Relaxed point defects in MgTa2O6 (P42/mnm)

Each is one defect in a periodic cell, named by the atoms that it adds and removes. Nearby atoms may have rearranged, and its site needn't be the most stable one. Unless it was free, the lattice is the bulk crystal's, which may come from another functional.

One O vacancy (Mg10O59Ta20), relaxed in r2SCAN:
89
Lattice="0 4.7241 9.1911 -4.7241 -9.4482 0 18.8965 14.1724 0" pbc="T T T"
O 6.187 1.472 0
O 7.991 3.249 0.002
Mg 9.446 4.723 0.001
O 10.912 6.188 0.001
O 12.691 7.988 0.001
Mg 14.178 9.427 0.002
O 15.64 10.901 0.003
O 17.408 12.703 0.002
Mg 18.844 14.131 0.004
Ta 2.35 -2.351 1.536
Ta 2.362 2.35 1.514
Ta 7.088 2.359 1.543
Ta 11.806 7.084 1.543
O -0.943 -3.75 1.607
O 0.961 -0.937 1.589
O 3.733 0.942 1.605
O 5.702 3.785 1.612
O 10.396 3.763 1.619
O 8.49 5.678 1.616
O 13.226 5.691 1.594
O 10.402 8.496 1.614
O 15.113 8.455 1.613
O 13.22 10.399 1.62
Ta 16.52 11.81 1.551
O 1.415 -3.298 2.984
O -1.404 -1.398 2.974
O 3.319 -1.405 2.982
O 1.405 1.405 2.958
O 6.116 1.411 2.972
O 3.342 3.349 2.97
O 8.042 3.311 2.988
Ta 4.722 4.735 3.034
O 10.855 6.125 2.982
O 12.761 8.038 2.987
O 15.585 10.839 2.984
Ta -0.001 0.014 3.063
Ta 4.719 -0.009 3.056
Ta 9.431 4.733 3.053
Ta 14.171 9.434 3.055
O -3.829 -5.618 4.604
O -0.886 -3.813 4.597
Mg -2.349 -2.351 4.611
O 0.904 -0.883 4.588
O 3.83 0.898 4.595
Mg 2.372 2.374 4.579
Mg 7.08 2.357 4.594
O 5.623 3.838 4.6
O 8.552 5.61 4.603
Mg 7.086 7.086 4.595
Mg 11.81 7.083 4.599
O 10.34 8.552 4.589
O 13.276 10.337 4.598
O 15.069 13.271 4.596
O 18.013 15.079 4.586
Ta 4.728 4.722 6.119
Ta 9.457 4.696 6.139
Ta 9.443 9.449 6.142
Ta 14.168 9.453 6.144
O -1.386 -1.37 6.224
Ta 0.013 -0.002 6.151
O 1.417 1.43 6.199
O 3.321 3.325 6.205
O 6.119 6.139 6.223
O 10.86 6.112 6.215
O 8.046 8.036 6.204
O 12.764 8.048 6.22
O 10.857 10.849 6.211
O 15.575 10.851 6.225
O 12.762 12.758 6.206
O 0.982 -0.939 7.577
O -0.938 0.975 7.579
O 3.768 0.954 7.575
Ta 2.361 2.368 7.641
O 0.961 3.787 7.601
O 5.679 3.773 7.575
O 3.734 5.665 7.586
O 8.497 5.672 7.576
O 10.399 8.485 7.573
O 13.227 10.414 7.597
O 15.113 13.175 7.584
Ta -2.359 -2.387 7.673
Ta 7.103 7.078 7.651
Ta 11.804 7.074 7.651
Ta 11.801 11.816 7.652
O -1.453 -1.456 9.189
Mg 0.007 0.003 9.188
O 1.469 1.473 9.187
O 3.27 3.25 9.188
Mg 4.714 4.728 9.188
